Relaxed surfaces of TiNMgO (P4/mmm)

Miller indices refer to the conventional cell with roughly a = 3.0 Å, c = 4.2 Å. A slab's termination, or an adsorbate's site, needn't be the most stable one. Unless it was free, the lattice is the bulk crystal's, which may come from another functional.

A (001) slab (6 Mg, 6 N, 6 O and 6 Ti atoms), relaxed in r2SCAN with the first 8 atoms held:
24
Lattice="4.1896 0 0 0 4.1896 0 0 0 25.581" pbc="T T F"
O 0 0 11.702
Mg 2.095 0 11.702
Mg 0 2.095 11.702
O 2.095 2.095 11.702
Ti 0 0 13.879
N 2.095 0 13.879
N 0 2.095 13.879
Ti 2.095 2.095 13.879
O 0 0 7.32
O 2.095 2.095 7.32
Mg 2.095 0 7.368
Mg 0 2.095 7.368
Ti 0 0 9.519
N 2.095 0 9.526
N 0 2.095 9.526
Ti 2.095 2.095 9.519
O 0 0 16.067
Mg 2.095 0 16.051
Mg 0 2.095 16.051
O 2.095 2.095 16.067
Ti 0 0 18.181
N 2.095 0 18.247
N 0 2.095 18.247
Ti 2.095 2.095 18.181

A (110) slab (10 Mg, 10 N, 10 O and 10 Ti atoms), relaxed in r2SCAN:
40
Lattice="4.1896 0 0 0 8.7048 0 0 0 23.0792" pbc="T T F"
N 2.095 0 7.285
Mg 2.095 2.176 7.271
N 2.095 4.352 7.285
Mg 2.095 6.529 7.271
O 0 2.176 7.376
O 0 6.529 7.376
Ti 0 0 7.498
Ti 0 4.352 7.498
N 0 0 9.444
Ti 2.095 0 9.412
O 2.095 2.176 9.442
N 0 4.352 9.444
Ti 2.095 4.352 9.412
O 2.095 6.529 9.442
Mg 0 2.176 9.453
Mg 0 6.529 9.453
Ti 0 0 11.54
N 2.095 0 11.54
O 0 2.176 11.54
Mg 2.095 2.176 11.54
Ti 0 4.352 11.54
N 2.095 4.352 11.54
O 0 6.529 11.54
Mg 2.095 6.529 11.54
N 0 0 13.635
Mg 0 2.176 13.626
O 2.095 2.176 13.637
N 0 4.352 13.635
Mg 0 6.529 13.626
O 2.095 6.529 13.637
Ti 2.095 0 13.667
Ti 2.095 4.352 13.667
Ti 0 0 15.581
Ti 0 4.352 15.581
O 0 2.176 15.703
O 0 6.529 15.703
N 2.095 0 15.794
Mg 2.095 2.176 15.808
N 2.095 4.352 15.794
Mg 2.095 6.529 15.808
